Relaxed structures from a DFT study of CH3CCH3 adsorbed on Si-terminated C54-TiSi2(111)

They can include metastable forms and reference structures, such as a clean host or a free molecule. Learned potentials proposed many of the starting structures, and made any amorphous part.

A slab (C3H6Si48Ti24), relaxed in rev-vdW-DF2 with the first 30 atoms held:
81
Lattice="11.8869 0 0 -3.2621 11.4608 0 0 0 22.5" pbc="T T F"
Si 0.07 2.651 6
Si 6.014 2.651 6
Si 2.945 6.471 6
Si 8.889 6.471 6
Si -0.123 10.292 6
Si 5.82 10.292 6
Si 3.042 1.896 6.934
Si 8.986 1.896 6.934
Si -0.026 5.716 6.934
Si 5.917 5.716 6.934
Si 2.849 9.536 6.934
Si 8.792 9.536 6.934
Ti 5.072 0.384 7.256
Ti 11.016 0.384 7.256
Ti 2.004 4.204 7.256
Ti 7.947 4.204 7.256
Ti -1.065 8.024 7.256
Ti 4.879 8.024 7.256
Ti -0.968 3.448 8.19
Ti 4.975 3.448 8.19
Ti 1.907 7.269 8.19
Ti 7.85 7.269 8.19
Ti -1.162 11.089 8.19
Ti 4.782 11.089 8.19
Si 1.062 1.936 8.512
Si 7.005 1.936 8.512
Si 3.937 5.757 8.512
Si 9.88 5.757 8.512
Si 0.868 9.577 8.512
Si 6.812 9.577 8.512
Si 0.918 5.038 9.446
Si 4.002 1.219 9.452
Si 9.944 1.208 9.45
Si 6.871 5.027 9.46
Si 3.806 8.846 9.458
Si -2.146 8.852 9.455
Si 8.869 3.443 9.721
Si 2.9 3.463 9.739
Si -0.151 7.283 9.718
Si 5.799 7.273 9.731
Si 2.731 11.091 9.731
Si 8.666 11.098 9.724
Si 5.913 2.705 10.541
Si 2.832 6.521 10.537
Si 8.758 6.525 10.533
Si -0.235 10.329 10.539
Si 5.692 10.335 10.546
Si -0.026 2.73 10.635
Ti 1.993 1.165 11.095
Ti 7.952 1.186 11.123
Ti -1.096 5.021 11.079
Ti 4.864 4.999 11.143
Ti 1.804 8.821 11.121
Ti 7.74 8.819 11.127
Ti 4.942 0.433 11.895
Ti 10.88 0.415 11.901
Ti 7.839 4.246 11.897
Ti -1.206 8.081 11.89
Ti 4.741 8.078 11.899
Ti 1.824 4.233 12.012
Si 3.844 2.727 12.168
Si 9.871 2.759 12.23
Si 0.756 6.576 12.207
Si -2.309 10.364 12.233
Si 6.697 6.553 12.253
Si 3.635 10.386 12.261
Si 6.162 2.592 12.905
Si 3.075 6.424 12.893
Si 9.033 6.42 12.891
Si 0.021 10.239 12.904
Si 5.972 10.223 12.91
Si 0.314 2.262 13.062
C 1.184 3.532 14.103
H -0.562 4.87 14.336
H 2.815 2.102 14.583
C 0.292 4.479 14.907
C 2.26 2.943 15.026
H 3.001 3.718 15.293
H 0.879 5.346 15.262
H -0.108 3.974 15.807
H 1.81 2.585 15.971

A slab (C3H6Si48Ti24), relaxed in rev-vdW-DF2 with the first 30 atoms held:
81
Lattice="11.8869 0 0 -3.2621 11.4608 0 0 0 22.5" pbc="T T F"
Si 0.07 2.651 6
Si 6.014 2.651 6
Si 2.945 6.471 6
Si 8.889 6.471 6
Si -0.123 10.292 6
Si 5.82 10.292 6
Si 3.042 1.896 6.934
Si 8.986 1.896 6.934
Si -0.026 5.716 6.934
Si 5.917 5.716 6.934
Si 2.849 9.536 6.934
Si 8.792 9.536 6.934
Ti 5.072 0.384 7.256
Ti 11.016 0.384 7.256
Ti 2.004 4.204 7.256
Ti 7.947 4.204 7.256
Ti -1.065 8.024 7.256
Ti 4.879 8.024 7.256
Ti -0.968 3.448 8.19
Ti 4.975 3.448 8.19
Ti 1.907 7.269 8.19
Ti 7.85 7.269 8.19
Ti -1.162 11.089 8.19
Ti 4.782 11.089 8.19
Si 1.062 1.936 8.512
Si 7.005 1.936 8.512
Si 3.937 5.757 8.512
Si 9.88 5.757 8.512
Si 0.868 9.577 8.512
Si 6.812 9.577 8.512
Si 9.938 1.218 9.448
Si 3.993 1.205 9.46
Si 0.933 5.034 9.459
Si 6.871 5.033 9.454
Si -2.14 8.837 9.453
Si 3.812 8.849 9.458
Si 2.923 3.453 9.735
Si 8.864 3.455 9.725
Si -0.143 7.279 9.727
Si 5.798 7.278 9.734
Si 2.727 11.079 9.717
Si 8.656 11.097 9.718
Si -0.056 2.712 10.535
Si 5.901 2.713 10.532
Si 2.837 6.534 10.543
Si 8.764 6.53 10.511
Si 5.712 10.348 10.548
Si -0.306 10.333 10.628
Ti 1.985 1.199 11.115
Ti 7.939 1.185 11.105
Ti -1.076 5.021 11.134
Ti 4.863 5.002 11.131
Ti 1.798 8.825 11.146
Ti 7.758 8.828 11.139
Ti 10.868 0.447 11.877
Ti 4.988 0.481 11.862
Ti 1.866 4.265 11.898
Ti 7.791 4.258 11.885
Ti -1.215 8.042 11.91
Ti 4.739 8.095 11.895
Si 0.771 6.567 12.235
Si 3.652 10.394 12.246
Si 3.797 2.732 12.271
Si 9.75 2.746 12.257
Si 6.666 6.569 12.257
Si -2.301 10.394 12.401
Si 8.987 6.367 12.848
Si 0.201 2.599 12.888
Si 6.14 2.619 12.894
Si 3.091 6.417 12.907
Si 5.993 10.221 12.908
Si 0.31 10.242 12.957
C -1.24 10.192 14.07
H -1.181 7.968 14.279
H 2.116 0.886 14.505
C -1.436 8.889 14.847
C -1.364 11.395 15.011
H -2.478 8.772 15.19
H -2.387 11.457 15.422
H -0.777 8.87 15.734
H -0.664 11.294 15.86
